Relaxed structures: ZrW2O8

One point defect at a time was put into ZrW2O8: W-on-Zr antisite; W vacancy (site 2 of 2). The perfect cell has 44 atoms. Its lattice was held, and the atoms relaxed.

ZrW2O8 (Pmn21), relaxed in HSE06:
{"group": "Pmn2_1", "cell": {"a": 5.917, "b": 7.316, "c": 9.202}, "sites": [["O", "2a", 0, 0.1293, 0.2128], ["O", "2a", 0, 0.2803, 0.5024], ["O", "2a", 0, 0.3418, 0.7931], ["O", "2a", 0, 0.713, 0.7873], ["O", "4b", 0.2423, 0.9476, 0.4475], ["O", "4b", 0.2438, 0.4205, 0.0682], ["W", "2a", 0, 0.0805, 0.4021], ["W", "2a", 0, 0.5349, 0.6685], ["Zr", "2a", 0, 0.24, 0.9993]]}

A neutral W-on-Zr antisite in ZrW2O8 (Pmn21), 44-atom cell, spin-polarized, relaxed in HSE06:
44
Lattice="-5.9168 7.3164 0 -5.9168 -7.3164 0 5.9168 0 9.2024" pbc="T T T"
Zr -5.917 -5.559 0.016
O -8.844 -1.999 0.027
O -2.99 -1.999 0.027
W -5.917 1.747 0.007
O -7.382 -4.245 0.632
O -4.451 -4.245 0.632
O -7.321 3.056 0.577
O -4.512 3.056 0.577
W -2.911 -3.939 1.527
W -3.006 3.377 1.527
O -5.917 0.979 1.858
O 0 0.985 1.999
O -2.892 -5.263 2.592
O -3.025 2.053 2.592
O -2.906 -2.553 2.714
O -3.01 4.764 2.714
W -5.917 0.57 3.612
W 0 0.583 3.735
O -7.342 -0.421 4.03
O -4.491 -0.421 4.03
O -1.434 -0.4 4.122
O 1.434 -0.4 4.122
Zr -2.968 -1.772 4.599
O -5.917 1.999 4.57
Zr -2.949 5.544 4.599
O 0 2.012 4.714
O -4.409 -3.079 5.275
O -1.514 -3.081 5.253
O -4.403 4.235 5.253
O -1.508 4.237 5.275
W 0 -3.384 6.184
W 0 3.905 6.216
O -2.945 -0.915 6.556
O 2.945 -0.915 6.556
O 0 -4.807 7.311
O 0 -2.077 7.271
O 0 5.217 7.291
O 0 2.517 7.417
W -2.91 -0.541 8.3
W 2.91 -0.541 8.3
O -4.36 0.418 8.72
O -1.467 0.44 8.703
O 1.467 0.44 8.703
O 4.36 0.418 8.72

A neutral W-on-Zr antisite in ZrW2O8 (Pmn21), 44-atom cell, spin-polarized, relaxed in PBEsol:
44
Lattice="-5.9254 7.2914 0 -5.9254 -7.2914 0 5.9254 0 9.1914" pbc="T T T"
Zr -5.925 -5.554 0.006
O -8.856 -2.042 0.046
O -2.995 -2.042 0.046
O -7.319 3.015 0.539
O -4.532 3.015 0.539
O -7.387 -4.242 0.619
O -4.463 -4.242 0.619
W -2.909 -3.917 1.5
W -3.016 3.374 1.5
O -5.925 1.002 1.845
O 0 0.996 1.996
O -2.876 -5.252 2.58
O -3.049 2.039 2.58
O -2.902 -2.53 2.703
O -3.023 4.762 2.703
W -5.925 0.605 3.615
W 0 0.607 3.742
O -7.359 -0.391 4.033
O -4.492 -0.391 4.033
O -1.443 -0.374 4.134
O 1.443 -0.374 4.134
Zr -2.976 -1.753 4.585
O -5.925 2.051 4.581
Zr -2.95 5.539 4.585
O 0 2.056 4.722
O -1.525 -3.061 5.235
O -4.4 4.231 5.235
O -4.408 -3.053 5.266
O -1.517 4.239 5.266
W 0 -3.384 6.157
W 0 3.882 6.2
O -2.941 -0.92 6.552
O 2.941 -0.92 6.552
O 0 -4.816 7.291
O 0 -2.074 7.27
O 0 5.186 7.314
O 0 2.474 7.406
W -2.903 -0.563 8.307
W 2.903 -0.563 8.307
O -4.36 0.399 8.725
O -1.444 0.429 8.717
O 1.444 0.429 8.717
O 4.36 0.399 8.725
W 0 1.727 9.188

A neutral W-on-Zr antisite in ZrW2O8 (Pmn21), 44-atom cell, spin-polarized, relaxed in r2SCAN:
44
Lattice="-5.9266 7.3034 0 -5.9266 -7.3034 0 5.9266 0 9.1913" pbc="T T T"
Zr -5.927 -5.561 0.008
O -8.857 -2.04 0.026
O -2.997 -2.04 0.026
O -7.392 -4.242 0.624
O -4.462 -4.242 0.624
O -7.327 3.039 0.551
O -4.526 3.039 0.551
W -2.911 -3.939 1.514
W -3.015 3.365 1.514
O -5.927 0.994 1.852
O 0 0.989 1.996
O -2.884 -5.273 2.586
O -3.043 2.031 2.586
O -2.903 -2.542 2.698
O -3.023 4.761 2.698
W -5.927 0.6 3.615
W 0 0.603 3.739
O -7.357 -0.396 4.034
O -4.496 -0.396 4.034
O -1.44 -0.378 4.131
O 1.44 -0.378 4.131
Zr -2.975 -1.757 4.585
O -5.927 2.047 4.566
Zr -2.951 5.546 4.585
O 0 2.049 4.71
O -1.521 -3.069 5.244
O -4.406 4.234 5.244
O -4.414 -3.065 5.267
O -1.513 4.239 5.267
W 0 -3.376 6.172
W 0 3.905 6.211
O -2.95 -0.911 6.546
O 2.95 -0.911 6.546
O 0 -4.816 7.288
O 0 -2.068 7.278
O 0 5.213 7.31
O 0 2.495 7.399
W -2.91 -0.562 8.3
W 2.91 -0.562 8.3
O -4.364 0.398 8.727
O -1.456 0.423 8.708
O 1.456 0.423 8.708
O 4.364 0.398 8.727
W 0 1.731 9.189

A neutral W-on-Zr antisite in ZrW2O8 (Pmn21), 44-atom cell, spin-polarized, relaxed in r2SCAN+rVV10:
44
Lattice="-5.9206 7.2583 0 -5.9206 -7.2583 0 5.9206 0 9.1861" pbc="T T T"
Zr -5.921 -5.532 0.007
O -8.849 -2.055 0.016
O -2.993 -2.055 0.016
O -7.317 3.023 0.543
O -4.524 3.023 0.543
O -7.38 -4.216 0.627
O -4.462 -4.216 0.627
W -2.907 -3.914 1.508
W -3.014 3.344 1.508
O -5.921 0.988 1.85
O 0 0.977 1.992
O -2.873 -5.249 2.582
O -3.047 2.009 2.582
O -2.899 -2.516 2.689
O -3.022 4.742 2.689
W -5.921 0.612 3.615
W 0 0.61 3.738
O -7.349 -0.383 4.038
O -4.492 -0.383 4.038
O -1.44 -0.366 4.137
O 1.44 -0.366 4.137
Zr -2.973 -1.743 4.581
O -5.921 2.063 4.56
Zr -2.947 5.516 4.581
O 0 2.062 4.699
O -1.523 -3.051 5.243
O -4.397 4.207 5.243
O -4.406 -3.045 5.27
O -1.515 4.213 5.27
W 0 -3.358 6.167
W 0 3.884 6.211
O -2.948 -0.898 6.54
O 2.948 -0.898 6.54
O 0 -4.801 7.277
O 0 -2.051 7.277
O 0 5.191 7.314
O 0 2.467 7.389
W -2.906 -0.571 8.296
W 2.906 -0.571 8.296
O -4.357 0.386 8.731
O -1.453 0.409 8.71
O 1.453 0.409 8.71
O 4.357 0.386 8.731
W 0 1.717 9.183

A neutral W vacancy (site 2 of 2) in ZrW2O8 (Pmn21), 44-atom cell, relaxed in HSE06:
43
Lattice="-5.9168 7.3164 0 -5.9168 -7.3164 0 5.9168 0 9.2024" pbc="T T T"
Zr -5.917 -5.639 0.023
O -8.541 -1.753 0.178
O -3.293 -1.753 0.178
O -7.342 -4.295 0.658
O -4.492 -4.295 0.658
O -7.394 3.38 0.679
O -4.439 3.38 0.679
W -3.018 -3.977 1.634
W -2.898 3.339 1.634
O -5.917 1.131 1.82
O 0 0.71 1.893
O -2.85 -5.411 2.523
O -3.067 1.906 2.523
O -3.221 -2.732 2.92
O -2.696 4.584 2.92
W -5.917 0.61 3.544
W 0 0.227 3.63
O -7.337 -0.389 4.009
O -4.497 -0.389 4.009
O -1.498 -0.694 4.062
O 1.498 -0.694 4.062
O 0 1.642 4.548
O -5.917 2.014 4.547
Zr -3.113 -1.826 4.751
Zr -2.804 5.49 4.751
O -1.585 -3.143 5.324
O -4.332 4.173 5.324
O -4.776 -2.982 5.585
O -1.141 4.334 5.585
W 0 -3.421 6.176
O 0 4.382 6.4
O -2.906 -0.935 6.626
O 2.906 -0.935 6.626
O 0 -2.097 7.244
O 0 3.219 7.229
O 0 -4.823 7.326
W -2.792 -0.405 8.327
W 2.792 -0.405 8.327
O -1.472 0.789 8.549
O 1.472 0.789 8.549
O -4.344 0.388 8.702
O 4.344 0.388 8.702
Zr 0 2.199 9.084

A neutral W vacancy (site 2 of 2) in ZrW2O8 (Pmn21), 44-atom cell, relaxed in PBEsol:
43
Lattice="-5.9254 7.2914 0 -5.9254 -7.2914 0 5.9254 0 9.1914" pbc="T T T"
Zr -5.925 -5.63 0.071
O -8.638 -1.913 0.133
O -3.213 -1.913 0.133
Zr -5.925 1.905 0.205
O -7.35 3.328 0.498
O -4.501 3.328 0.498
O -7.357 -4.278 0.652
O -4.494 -4.278 0.652
W -2.96 -3.865 1.508
W -2.966 3.426 1.508
O 0 0.79 1.94
O -5.925 1.064 1.973
O -2.736 -5.257 2.488
O -3.189 2.034 2.488
O -3.077 -2.57 2.764
O -2.848 4.721 2.764
W 0 0.334 3.7
W -5.925 0.627 3.759
O -1.484 -0.599 4.117
O 1.484 -0.599 4.117
O -7.364 -0.328 4.164
O -4.486 -0.328 4.164
O 0 1.769 4.63
Zr -3.082 -1.878 4.702
O -5.925 2.063 4.733
Zr -2.843 5.414 4.702
O -1.563 -3.13 5.339
O -4.605 -2.933 5.33
O -4.362 4.161 5.339
O -1.32 4.358 5.33
W 0 -3.395 6.23
O 0 4.24 6.358
O -2.917 -0.944 6.611
O 2.917 -0.944 6.611
O 0 3.164 6.909
O 0 -2.051 7.307
O 0 -4.806 7.383
W -2.829 -0.491 8.322
W 2.829 -0.491 8.322
O -1.461 0.659 8.603
O 1.461 0.659 8.603
O -4.365 0.337 8.716
O 4.365 0.337 8.716

A neutral W vacancy (site 2 of 2) in ZrW2O8 (Pmn21), 44-atom cell, relaxed in r2SCAN:
43
Lattice="-5.9266 7.3034 0 -5.9266 -7.3034 0 5.9266 0 9.1913" pbc="T T T"
Zr -5.927 -5.646 0.059
Zr -5.927 1.984 0.135
O -8.594 -1.873 0.154
O -3.259 -1.873 0.154
O -7.358 -4.28 0.626
O -4.495 -4.28 0.626
O -7.369 3.369 0.551
O -4.484 3.369 0.551
W -2.988 -3.891 1.535
W -2.938 3.413 1.535
O 0 0.79 1.941
O -5.927 1.088 1.909
O -2.781 -5.3 2.483
O -3.145 2.004 2.483
O -3.139 -2.613 2.799
O -2.788 4.691 2.799
W 0 0.308 3.693
W -5.927 0.624 3.688
O -1.485 -0.63 4.101
O 1.485 -0.63 4.101
O -7.359 -0.338 4.108
O -4.494 -0.338 4.108
O 0 1.726 4.636
Zr -3.1 -1.878 4.723
O -5.927 2.051 4.663
Zr -2.827 5.426 4.723
O -1.568 -3.151 5.329
O -4.358 4.152 5.329
O -4.646 -2.948 5.394
O -1.28 4.356 5.394
W 0 -3.412 6.213
O 0 4.285 6.411
O -2.912 -0.945 6.621
O 2.912 -0.945 6.621
O 0 3.206 7.005
O 0 -4.832 7.348
O 0 -2.075 7.289
W -2.818 -0.473 8.328
W 2.818 -0.473 8.328
O -1.473 0.707 8.578
O 1.473 0.707 8.578
O -4.364 0.329 8.72
O 4.364 0.329 8.72
